Relaxed structures: amorphous Ti62Bi30Ge8 oxide

A learned potential made each cell by melting and quenching, and DFT then relaxed it at 0 K.

A cell of the glass, with its volume free (Bi10Ge3O65Ti22), relaxed in r2SCAN+rVV10:
100
Lattice="10.9943 0 0 0 10.9943 0 0 0 10.9943" pbc="T T T"
O 7.637 4.307 0.144
O 7.908 8.019 0.571
Bi 5.606 1.353 0.834
Ti 2.386 2.177 0.802
Bi 3.129 6.033 0.788
O 0.168 6.274 0.917
O 8.894 1.976 1.16
O 4.583 10.527 1.235
O 1.559 3.829 1.447
Ge 8.518 0.297 1.568
Ti 2.965 10.053 1.621
O 4.063 2.716 1.672
Ti 8.285 3.664 1.7
O 1.995 0.747 1.819
Bi 6.194 7.178 1.767
O 3.301 8.012 1.818
O 4.818 5.438 2.121
Bi 9.943 8.245 2.111
O 6.898 0.194 2.184
Ti 0.497 4.956 2.289
O 9.845 4.236 2.458
O 7.641 5.679 2.466
O 9.647 10.377 2.513
O 6.77 3.069 2.577
O 1.852 6.166 2.876
O 0.832 8.859 2.98
Ti 4.717 3.909 3.125
Ti 2.283 7.839 3.481
O 3.03 9.891 3.534
O 3.203 4.127 4.049
O 5.076 2.133 4.129
O 9.46 6.707 4.2
O 6.603 7.399 4.171
Bi 1.257 0.056 4.3
Ti 7.602 5.925 4.268
O 8.479 1.854 4.41
O 5.965 4.619 4.413
Ti 6.923 2.942 4.567
Bi 5.376 9.248 4.58
O 0.615 4.105 4.68
O 3.743 7.71 4.767
O 8.164 4.326 5.219
O 1.139 7.19 5.207
O 2.466 1.715 5.331
Ti 2.219 3.761 5.51
Ge 10.419 7.096 5.598
O 7.701 10.023 5.638
Ti 8.682 0.592 5.697
Ti 4.371 1.601 5.728
O 10.395 0.214 5.831
O 4.42 10.744 5.91
O 1.493 9.742 6.026
O 6.381 2.025 6.134
Bi 10.024 3.589 6.146
O 9.901 8.566 6.41
O 3.893 3.205 6.611
O 2.707 5.288 6.617
Bi 2.783 7.413 6.654
O 5.725 8.749 6.71
O 10.198 5.774 6.79
O 7.886 7.071 6.756
Ti 7.842 8.931 7.161
O 8.515 1.468 7.344
Ti 0.174 9.799 7.27
O 1.013 3.338 7.393
Ti 4.905 10.136 7.744
O 4.704 1.138 7.896
Ti 4.172 4.543 7.861
O 4.728 6.298 7.876
Ti 6.532 1.596 7.96
Ge 8.737 6.086 8.007
O 6.645 10.729 8.106
O 2.982 10.279 8.183
O 8.827 4.266 8.256
O 0.454 0.276 8.389
O 5.763 3.651 8.414
O 9.189 9.904 8.352
Bi 2.435 1.335 8.519
O 0.918 8.504 8.474
O 7.149 5.904 8.996
O 7.177 8.431 8.966
Ti 1.232 3.962 9.093
Ti 5.712 7.219 9.143
O 4.505 8.74 9.135
O 9.516 7.193 9.171
Bi 9.515 0.945 9.302
O 3.051 4.31 9.282
Ti 7.331 4.04 9.388
O 0.226 5.357 9.441
O 7.385 2.111 9.539
Ti 2.563 8.957 9.473
Ti 0.261 7.064 10.15
O 2.172 7.194 10.094
Ti 8.673 8.772 10.143
O 1.07 2.52 10.208
O 3.424 1.439 10.49
O 5.163 6.661 10.77
O 2.146 9.816 10.917
O 8.524 10.594 10.864
O 10.445 8.622 10.956

A cell of the glass, with its volume free (Bi10Ge3O63Ti21), relaxed in r2SCAN+rVV10:
97
Lattice="10.8572 0 0 0 10.8572 0 0 0 10.8572" pbc="T T T"
Bi 4.575 0.002 0.047
O 0.285 0.489 0.103
O 2.06 8.545 0.185
O 5.969 4.653 0.471
O 2.607 1.725 0.565
O 8.322 2.866 0.57
Ti 0.6 9.59 0.565
O 5.973 1.44 1.029
O 8.607 0.072 1.267
O 9.446 5.104 1.43
O 3.735 6.353 1.353
O 10.351 8.504 1.445
O 6.165 9.725 1.378
Ti 6.328 3.295 1.611
O 10.51 2.203 1.718
Bi 1.465 6.686 1.652
O 7.225 7.223 1.652
Ti 1.321 1.405 1.832
Ti 7.086 0.365 2.103
O 1.536 4.602 2.25
O 1.423 10.466 2.208
Ti 9.209 3.359 2.32
Ge 8.161 5.944 2.336
Bi 4.805 7.821 2.545
O 4.98 3.232 2.738
O 7.419 4.413 2.826
O 7.823 2.053 2.988
O 2.706 8.199 3.093
Bi 9.093 8.738 3.299
O 1.904 2.229 3.424
O 10.255 3.867 3.766
O 8.931 6.522 3.808
Ti 1.371 4.022 3.866
O 6.524 0.028 3.976
Ti 1.905 9.564 4.018
O 5.407 6.436 4.077
O 0.15 8.46 4.208
O 9.107 10.715 4.333
O 3.251 10.699 4.568
Bi 5.081 3.966 4.724
O 2.883 4.742 4.71
O 0.841 0.291 4.762
Ti 7.809 1.531 4.892
O 0.626 5.762 5.301
O 4.812 8.821 5.29
Ti 2.451 1.489 5.36
O 7.322 8.37 5.513
Ti 6.338 9.971 5.548
O 9.392 2.082 5.591
O 3.929 2.39 5.579
Bi 9.426 4.972 5.584
Ti 10.207 0.358 5.669
O 6.703 2.649 5.656
Ti 5.503 7.148 5.749
O 2.059 8.756 5.769
O 1.197 2.868 6.051
Ti 0.351 7.889 6.05
O 7.669 0.185 6.453
O 6.897 5.795 6.489
O 9.494 7.042 6.476
Ti 3.445 9.904 6.58
O 4.042 6.591 6.709
O 10.396 9.486 6.679
Bi 2.181 5.171 6.765
O 5.171 10.775 6.83
O 2.479 0.475 6.951
Ti 7.957 7.671 7.268
O 10.569 0.897 7.609
O 1.129 7.129 7.602
O 6.03 7.977 7.61
O 10.471 4.336 7.661
Ti 0.368 2.633 7.797
Bi 6.512 1.129 8.128
Ge 6.798 5.199 8.187
O 3.408 8.961 8.224
O 8.443 9.014 8.334
Ti 4.47 7.508 8.499
Ti 9.919 10.154 8.463
O 1.971 2.878 8.645
O 7.677 3.753 8.564
O 5.187 5.401 8.783
O 7.902 6.473 8.845
O 8.77 0.442 9.449
O 3.096 6.562 9.436
Ti 1.486 7.508 9.418
O 4.433 1.666 9.453
O 0.158 9.132 9.492
O 10.313 2.636 9.627
O 6.116 10.338 9.551
Bi 9.432 4.607 9.733
Ge 3.059 2.633 9.964
O 0.598 6.311 10.35
O 5.305 7.61 10.269
Bi 7.204 8.586 10.537
O 3.36 4.194 10.62
Ti 4.493 5.572 10.67
Ti 9.472 1.431 10.846

A cell of the glass, with its volume free (Bi12Ge2O66Ti22), relaxed in r2SCAN+rVV10:
102
Lattice="11.0107 0 0 0 11.0107 0 0 0 11.0107" pbc="T T T"
O 4.763 2.765 0.133
O 4.982 5.381 0.077
O 2.015 2.568 0.204
O 1.93 5.356 0.209
O 10.17 6.638 0.303
O 10.768 3.737 0.472
O 8.156 4.73 0.682
Bi 8.978 2.546 0.776
O 5.804 9.384 0.996
O 3.578 0.918 1.342
O 8.315 8.779 1.307
Ti 1.339 3.89 1.415
O 3.552 6.931 1.414
Bi 1.071 7.107 1.385
Bi 3.731 9.292 1.398
Bi 1.066 0.716 1.625
O 10.692 9.132 1.685
Ti 4.693 2.512 1.976
O 9.792 0.697 2.15
O 6.18 1.322 2.139
O 6.492 6.525 2.091
O 3.391 4.043 2.213
O 5.936 4.022 2.235
Ti 4.681 5.564 2.176
Ti 6.66 8.413 2.398
Ti 9.357 10.013 2.541
Ti 7.666 5.007 2.57
O 0.781 5.244 2.711
O 1.154 2.617 2.805
O 8.754 3.36 2.789
O 4.885 8.75 3.161
O 7.536 10.096 3.154
O 1.882 10.191 3.246
O 9.14 6.143 3.287
Ge 6.662 0.522 3.586
O 0.772 7.497 3.763
O 3.953 2.065 3.884
O 4.344 5.987 3.884
Ti 10.701 5.883 4.104
Ge 0.758 9.204 4.14
O 10.076 9.659 4.227
O 6.928 7.813 4.288
Bi 2.489 3.595 4.364
O 7.287 4.551 4.409
O 7.62 1.572 4.604
Ti 9.02 2.882 4.657
O 10.365 4.243 4.903
O 5.627 10.915 4.852
Bi 3.438 0.256 5.047
Bi 4.963 7.642 5.097
O 10.214 1.577 5.181
O 1.939 1.778 5.714
Bi 8.592 8.008 5.758
O 1.438 9.323 5.752
Ti 6.903 4.549 6.127
O 10.958 6.289 6.139
O 8.318 10.143 6.345
O 5.863 2.995 6.432
O 8.519 3.33 6.436
O 5.458 5.738 6.377
Ti 0.324 1.648 6.561
O 3.276 4.064 6.626
O 8.349 5.762 6.639
Bi 6.735 0.926 6.651
O 2.75 6.94 6.653
Ti 9.913 4.846 6.895
O 4.329 0.918 6.977
Ti 0.99 8.029 6.986
O 6.945 7.901 7.167
O 0.149 3.26 7.314
Ti 3.817 5.765 7.431
O 10.252 8.586 7.391
Ti 4.184 2.755 7.492
O 10.957 0.258 7.809
Ti 9.302 10.327 7.877
O 1.739 8.946 8.283
O 7.996 0.44 8.568
O 5.084 3.858 8.672
Bi 3.942 9.586 8.747
O 9.97 5.104 8.799
O 4.824 6.817 8.771
Ti 6.67 7.384 8.821
O 2.921 2.359 8.863
O 2.739 5.452 8.956
O 7.171 5.431 9.322
Bi 1.249 3.84 9.414
O 6.235 9.086 9.399
Ti 0.682 10.281 9.586
O 9.497 9.755 9.681
O 4.98 0.408 9.779
O 8.371 7.464 9.851
O 2.519 10.817 9.947
Ti 6.125 4.019 10.138
O 7.21 2.627 10.245
Ti 8.892 5.711 10.186
Ti 3.628 6.362 10.423
O 3.536 8.265 10.376
Ti 3.529 1.471 10.5
O 0.562 8.716 10.534
Bi 6.928 10.84 10.457
O 0.112 0.607 10.597
Ti 9.693 8.463 10.99

A cell of the glass, with its volume free (Bi10Ge3O65Ti22), relaxed in r2SCAN+rVV10:
100
Lattice="11.0451 0 0 0 11.0451 0 0 0 11.0451" pbc="T T T"
O 4.928 0.421 0.078
Ti 2.757 6.257 0.231
Bi 8.116 3.599 0.423
O 5.858 3.676 0.456
O 7.573 5.925 0.725
O 1.298 10.954 0.663
O 7.324 8.631 0.793
O 7.911 1.416 0.907
O 1.403 7.14 1.045
Bi 1.256 2.12 1.115
O 3.673 2.411 1.235
O 3.714 5.487 1.625
Ti 4.865 0.903 1.88
Ti 4.737 3.83 1.889
O 9.711 6.69 2.051
O 6.394 10.812 2.092
O 5.108 7.935 2.295
Ti 8.01 5.949 2.431
Ti 0.392 6.377 2.381
Bi 2.269 9.449 2.371
O 10.087 1.138 2.463
Ti 6.718 8.958 2.514
Ti 8.299 0.611 2.588
O 8.362 4.18 2.679
O 5.695 2.344 2.802
O 3.642 0.062 2.876
O 0.848 4.676 2.858
O 8.555 9.866 2.9
O 5.875 5.157 2.957
Ti 4.608 6.502 3.245
O 1.492 1.733 3.498
O 3.522 3.568 3.629
O 7.519 7.432 3.564
O 0.845 7.576 3.632
O 0.704 10.214 3.587
Ge 0.013 0.845 3.924
O 7.97 1.447 4.195
Ti 2.052 4.424 4.25
O 3.197 8.504 4.202
O 2.996 5.992 4.295
O 5.96 9.496 4.318
Bi 6.914 3.337 4.397
Bi 9.996 8.842 4.376
Bi 3.321 1.558 4.849
O 5.393 6.93 4.883
O 10.523 2.228 5.113
O 9.177 6.468 5.143
O 9.945 10.923 5.113
Ti 4.699 8.851 5.343
Ti 2.005 7.446 5.38
Ti 7.264 7.133 5.503
O 5.365 2.26 5.725
O 0.882 5.83 5.741
O 1.993 3.357 5.778
Ti 8.95 1.22 6.049
O 3.859 10.398 6.037
O 8.452 8.604 6.179
O 0.795 8.544 6.271
O 7.017 5.533 6.384
Ge 10.289 5.977 6.429
O 7.836 2.685 6.519
O 1.727 0.925 6.601
Ti 0.631 2.314 6.599
O 3.369 7.579 6.598
O 7.447 0.209 6.798
O 6.047 8.347 6.75
Bi 4.69 5.018 6.943
O 9.585 4.504 7.028
Ti 6.272 1.82 7.286
Ti 7.361 9.44 7.307
O 10.094 1.454 7.455
Ti 3.192 10.827 7.674
O 10.31 7.06 7.842
O 4.251 1.217 7.915
Ti 7.915 4.478 7.879
O 6.043 3.618 8.035
Ti 0.589 8.293 8.196
O 0.516 3.327 8.289
O 3.369 3.957 8.362
O 4.95 6.39 8.463
Ti 3.77 7.73 8.648
O 4.157 9.526 8.558
O 1.496 10.182 8.576
O 1.916 7.27 8.735
O 7.918 5.794 9.017
O 7.724 9.035 9.02
O 6.5 1.238 9.087
O 8.503 3.091 9.169
Ti 10.123 2.333 9.292
Ge 1.943 3.642 9.265
O 10.143 0.567 9.904
Bi 4.64 2.329 9.876
O 10.785 8.86 9.866
O 2.137 2.041 10.015
Ti 0.482 10.49 10.097
Bi 8.563 7.439 10.361
O 1.868 4.812 10.549
O 3.754 7.503 10.532
Bi 7.001 10.822 10.664
O 10.548 3.024 10.904

A cell of the glass, with its volume free (Bi10Ge3O63Ti21), relaxed in r2SCAN+rVV10:
97
Lattice="10.7801 0 0 0 10.7801 0 0 0 10.7801" pbc="T T T"
Ti 6.301 3.591 0.012
O 3.121 5.596 0.048
Bi 1.687 7.563 0.02
O 10.019 1.574 0.198
O 4.766 9.762 0.222
O 7.441 10.437 0.438
O 10.374 4.566 0.508
O 7.611 2.145 0.633
O 7.879 4.518 0.595
O 2.01 9.923 0.874
Ti 9.227 3.186 1.046
Bi 7.039 8.431 1.013
O 5.068 3.524 1.263
Ge 3.607 10.152 1.515
O 2.1 3.503 1.653
Ti 3.97 5.106 1.668
O 5.357 6.15 1.904
O 8.892 6.459 1.91
O 3.843 1.011 2.113
O 0.339 8.061 2.066
Bi 0.131 10.315 2.058
Bi 6.427 1.033 2.337
O 8.729 9.081 2.323
O 2.597 6.422 2.488
Bi 0.644 4.855 2.601
O 4.002 8.902 2.66
O 9.673 3.349 2.758
Ti 2.597 2.25 3.001
Ti 9.635 7.614 3.076
O 1.31 1.057 3.193
O 8.476 0.917 3.299
O 3.931 4.517 3.477
O 6.623 9.789 3.476
Ti 3.335 7.56 3.692
O 6.319 2.636 3.92
Bi 6.007 5.254 3.996
Ti 8.351 10.053 4.036
O 10.321 9.617 4.141
O 1.512 3.672 4.157
O 2.035 8.581 4.439
O 5.048 7.166 4.521
O 8.226 7.832 4.634
O 3.369 2.265 4.753
O 10.544 7.047 4.83
Bi 8.462 2.875 4.95
O 8.244 5.071 5.119
Ti 3.046 4.345 5.224
O 5.116 0.283 5.278
Ti 5.207 2.23 5.466
Ti 0.575 8.613 5.485
O 2.828 6.187 5.555
Bi 6.328 8.529 5.662
O 4.832 4.13 5.758
Bi 1.168 1.674 5.938
O 8.126 10.414 5.931
Ti 9.015 6.488 6.071
O 2.441 10.638 6.291
O 9.751 1.849 6.498
O 6.829 2.356 6.49
O 1.899 3.705 6.678
O 10.762 10.133 6.691
O 10.245 5.277 6.836
O 7.1 6.742 6.818
Ti 4.184 10.679 6.775
O 4.301 8.662 6.965
O 1.606 8.265 7.068
Ti 9.211 0.244 7.228
O 4.475 1.731 7.216
Ti 3.166 7.148 7.178
O 9.481 7.843 7.394
Ge 0.821 4.711 7.735
O 4.614 6.081 7.768
Ti 1.573 10.035 8.043
Ti 6.193 1.5 8.107
O 5.764 10.463 8.128
O 1.029 1.066 8.203
O 2.108 5.827 8.266
Ti 6.476 6.356 8.535
O 8.08 1.383 8.582
O 3.233 10.422 8.713
O 0.284 3.633 8.974
O 9.172 10.065 9
O 3.22 3.389 9.123
Ge 9.811 8.283 9.076
Ti 3.731 5.043 9.194
O 8.077 5.815 9.213
Ti 4.645 9.166 9.24
O 3.345 7.886 9.253
O 6.126 7.932 9.387
O 0.652 9.098 9.443
O 5.768 2.258 9.626
O 5.628 4.966 9.692
O 10.641 6.687 9.741
Bi 1.554 2.287 9.942
Ti 8.542 0.683 10.216
O 8.755 7.934 10.537
Ti 9.107 5.95 10.761

A cell of the glass, with its volume free (Bi10Ge3O63Ti21), relaxed in r2SCAN+rVV10:
97
Lattice="10.7751 0 0 0 10.7751 0 0 0 10.7751" pbc="T T T"
O 6.819 5.553 0.231
O 2.392 9.264 0.183
O 5.017 9.866 0.191
O 9.104 3.707 0.323
Ti 9.582 10.047 0.256
O 4.692 4.3 0.547
Ti 10.208 5.04 0.714
O 0.497 0.446 0.81
O 2.95 0.976 0.767
O 10.481 8.491 0.979
Ti 4.746 0.683 1.146
Bi 7.971 7.29 1.157
Bi 2.415 4.858 1.37
O 4.87 6.826 1.47
Ti 2.016 10.257 1.728
Bi 9.94 1.892 1.959
O 0.541 3.88 1.962
Ti 5.725 4.954 2.074
O 9.734 6.151 2.136
O 8.991 10.598 2.117
O 6.354 0.546 2.283
O 1.625 6.702 2.258
O 3.776 9.921 2.428
Ti 4.787 8.358 2.518
Ti 0.151 7.684 2.624
O 6.508 8.828 2.642
O 4.383 1.961 2.665
O 6.992 5.95 2.93
O 6.633 3.503 2.957
O 1.839 0.924 3.076
O 1.005 9.379 3.186
O 4.316 5.006 3.342
Ti 7.731 10.089 3.326
O 9.117 8.49 3.362
Ti 6.109 1.855 3.574
O 10.474 1.368 4.1
Ti 3.108 1.823 4.065
O 9.134 3.807 4.069
O 4.335 7.651 4.109
O 7.583 0.956 4.328
O 2.418 3.391 4.289
Ti 7.686 4.808 4.343
Bi 0.533 4.515 4.372
O 10.705 7.011 4.567
Ti 0.903 10.735 4.602
Ge 3.902 6.065 4.701
Ge 8.985 7.842 5.028
O 4.859 1.797 5.089
O 7.634 9.119 5.167
O 2.267 6.117 5.321
O 8.176 6.306 5.295
O 2.386 0.627 5.448
Bi 9.205 1.994 5.808
O 6.892 3.897 5.752
O 4.597 9.648 5.836
O 1.716 9.076 5.856
O 10.407 0.055 6.123
O 4.952 5.823 6.099
Ti 1.004 7.444 6.086
O 0.183 3.44 6.24
O 9.928 8.306 6.513
Bi 6.219 8.45 6.734
Ge 5.053 1.522 6.833
Ti 3.186 10.011 6.802
O 6.556 0.784 7.147
Ti 5.962 4.719 7.159
O 3.573 0.909 7.598
Ti 9.587 9.947 7.605
O 5.031 3.084 7.653
O 0.934 6.625 7.69
O 7.879 9.359 7.91
O 7.224 5.767 7.969
O 9.054 1.047 8.073
Bi 0.926 4.252 8.191
O 5.068 9.649 8.327
O 2.658 9.005 8.37
O 9.574 4.256 8.526
O 4.912 5.039 8.883
O 7.39 3.271 9.183
O 10.482 9.737 9.195
Bi 6.775 0.004 9.251
Ti 9.106 2.4 9.364
O 0.281 2.476 9.437
Ti 8.057 5.014 9.423
O 2.911 2.984 9.638
Bi 1.809 0.99 9.685
Ti 4.641 3.268 9.663
Bi 1.139 7.744 9.723
O 5.704 7.692 9.651
Ti 4.1 8.807 9.723
O 3.301 7.002 10.073
Ti 5 6.221 10.295
O 9.252 6.266 10.304
O 5.303 1.714 10.471
O 1.024 5.337 10.486
O 8.924 1.078 10.642
O 8.061 9.269 10.639
